Relaxed crystal structures

Mo13Fe3Pt16 (Cmmm), relaxed in r2SCAN:
{"group": "Cmmm", "cell": {"a": 7.675, "b": 8.133, "c": 15.351}, "sites": [["Fe", "2a", 0, 0, 0], ["Fe", "4l", 0, 0.5, 0.2479], ["Mo", "2b", 0.5, 0, 0], ["Mo", "2c", 0.5, 0, 0.5], ["Mo", "2d", 0, 0, 0.5], ["Mo", "4k", 0, 0, 0.2491], ["Mo", "8o", 0.2492, 0, 0.1248], ["Mo", "8o", 0.2496, 0, 0.3747], ["Pt", "4e", 0.25, 0.25, 0], ["Pt", "4f", 0.25, 0.25, 0.5], ["Pt", "8m", 0.25, 0.25, 0.2495], ["Pt", "8n", 0, 0.2508, 0.1248], ["Pt", "8n", 0, 0.25, 0.375]]}
